Relaxed structures: Al0.9375Ga0.0625N/GaN on Al0.6875Ga0.3125N(0001)

Each layer is strained to the substrate's lattice, and an alloy is one quasirandom cell.

A superlattice of the two layers (Al23Ga25N48), relaxed in r2SCAN:
96
Lattice="6.254 0 0 -3.127 5.4161 0 0 0 30.5787" pbc="T T T"
N 1.564 0.903 0.657
N 4.69 0.903 0.657
N 0 3.611 0.657
N 3.127 3.611 0.657
Al 0 1.805 1.234
Al 3.127 1.806 1.235
Al -1.564 4.513 1.235
Al 1.564 4.513 1.235
N 0 1.805 3.122
N 3.127 1.806 3.125
N -1.564 4.513 3.125
N 1.564 4.513 3.125
Al 1.562 0.903 3.713
Al 4.692 0.903 3.713
Al 0 3.609 3.713
Al 3.127 3.611 3.716
N 1.561 0.904 5.601
N 4.693 0.904 5.601
N 0 3.608 5.601
N 3.127 3.611 5.608
Al 0 1.805 6.198
Al 3.127 1.802 6.189
Al -1.561 4.515 6.189
Al 1.561 4.515 6.189
N 0 1.806 8.094
N 3.127 1.765 8.075
N -1.528 4.534 8.075
N 1.528 4.534 8.075
Al 1.563 0.903 8.687
Al 4.691 0.903 8.687
Al 0 3.61 8.687
Ga 3.127 3.611 8.692
N 1.564 0.903 10.58
N 4.69 0.903 10.58
N 0 3.611 10.58
N 3.127 3.611 10.639
Al 0 1.805 11.173
Al 3.127 1.798 11.183
Al -1.557 4.517 11.183
Al 1.557 4.517 11.183
N 0 1.805 13.064
N 3.127 1.802 13.07
N -1.56 4.515 13.07
N 1.56 4.515 13.07
Al 3.127 3.611 13.649
Al 1.563 0.903 13.656
Al 4.691 0.903 13.656
Al 0 3.61 13.656
N 1.563 0.903 15.542
N 4.691 0.903 15.542
N 0 3.61 15.542
N 3.127 3.611 15.537
Ga 0 1.805 16.21
Ga 3.127 1.806 16.207
Ga -1.564 4.513 16.207
Ga 1.564 4.513 16.207
N 0 1.805 18.163
N 3.127 1.805 18.161
N -1.564 4.513 18.161
N 1.564 4.513 18.161
Ga 1.564 0.902 18.817
Ga 4.69 0.902 18.817
Ga 0 3.611 18.817
Ga 3.127 3.611 18.818
N 1.564 0.903 20.773
N 4.69 0.903 20.773
N 0 3.611 20.773
N 3.127 3.611 20.773
Ga 0 1.805 21.428
Ga 3.127 1.805 21.429
Ga -1.564 4.513 21.429
Ga 1.563 4.513 21.429
N 0 1.805 23.384
N 3.127 1.805 23.384
N -1.564 4.513 23.384
N 1.563 4.513 23.384
Ga 1.563 0.903 24.041
Ga 4.69 0.903 24.041
Ga 0 3.611 24.041
Ga 3.127 3.611 24.041
N 1.563 0.903 25.997
N 4.69 0.903 25.997
N 0 3.611 25.997
N 3.127 3.611 25.997
Ga 0 1.805 26.655
Ga 3.127 1.805 26.654
Ga -1.563 4.513 26.654
Ga 1.563 4.513 26.654
N 0 1.805 28.612
N 3.127 1.805 28.612
N -1.564 4.513 28.612
N 1.563 4.513 28.612
Ga 1.563 0.903 29.273
Ga 4.69 0.903 29.273
Ga 0 3.611 29.273
Ga 3.127 3.611 29.271

A superlattice of the two layers (Al23Ga25N48), relaxed in r2SCAN:
96
Lattice="6.254 0 0 -3.127 5.4161 0 0 0 30.5787" pbc="T T T"
N 0 1.805 0.646
N 3.127 1.805 0.651
N -1.563 4.513 0.651
N 1.564 4.513 0.651
Al 1.562 0.903 1.228
Al 4.692 0.903 1.228
Al 0 3.609 1.228
Al 3.127 3.611 1.23
N 1.561 0.904 3.117
N 4.693 0.904 3.117
N 0 3.608 3.117
N 3.127 3.611 3.123
Al 0 1.805 3.714
Al 3.127 1.802 3.705
Al -1.561 4.515 3.705
Al 1.561 4.515 3.705
N 0 1.805 5.611
N 3.127 1.765 5.591
N -1.528 4.534 5.591
N 1.528 4.534 5.591
Al 1.563 0.903 6.203
Al 4.691 0.903 6.203
Al 0 3.61 6.203
Ga 3.127 3.611 6.209
N 1.564 0.903 8.097
N 4.69 0.903 8.097
N 0 3.611 8.097
N 3.127 3.611 8.156
Al 0 1.805 8.69
Al 3.127 1.798 8.701
Al -1.557 4.517 8.701
Al 1.557 4.517 8.701
N 0 1.805 10.582
N 3.127 1.802 10.588
N -1.561 4.515 10.588
N 1.561 4.515 10.588
Al 1.563 0.903 11.178
Al 4.691 0.903 11.178
Al 0 3.61 11.178
Al 3.127 3.611 11.173
N 1.563 0.903 13.065
N 4.691 0.903 13.065
N 0 3.61 13.065
N 3.127 3.611 13.063
Al 0 1.805 13.655
Al 3.127 1.805 13.651
Al -1.564 4.513 13.651
Al 1.564 4.513 13.651
N 0 1.805 15.54
N 3.127 1.806 15.538
N -1.564 4.513 15.538
N 1.564 4.513 15.538
Ga 1.564 0.902 16.207
Ga 4.69 0.902 16.207
Ga 0 3.611 16.207
Ga 3.127 3.611 16.207
N 1.564 0.903 18.16
N 4.69 0.903 18.16
N 0 3.611 18.16
N 3.127 3.611 18.161
Ga 0 1.805 18.816
Ga 3.127 1.805 18.817
Ga -1.564 4.513 18.817
Ga 1.563 4.513 18.817
N 0 1.805 20.771
N 3.127 1.805 20.771
N -1.564 4.513 20.771
N 1.563 4.513 20.771
Ga 1.563 0.903 21.427
Ga 4.69 0.903 21.427
Ga 0 3.611 21.427
Ga 3.127 3.611 21.427
N 1.563 0.903 23.381
N 4.691 0.903 23.381
N 0 3.611 23.381
N 3.127 3.611 23.381
Ga 0 1.805 24.037
Ga 3.127 1.805 24.037
Ga -1.564 4.513 24.037
Ga 1.563 4.513 24.037
N 0 1.805 25.992
N 3.127 1.805 25.992
N -1.564 4.513 25.992
N 1.564 4.513 25.992
Ga 1.564 0.903 26.648
Ga 4.69 0.903 26.648
Ga 0 3.611 26.648
Ga 3.127 3.611 26.648
N 1.564 0.902 28.605
N 4.69 0.902 28.605
N 0 3.611 28.605
N 3.127 3.611 28.605
Ga 0 1.805 29.264
Ga 3.127 1.806 29.265
Ga -1.564 4.513 29.265
Ga 1.564 4.513 29.265
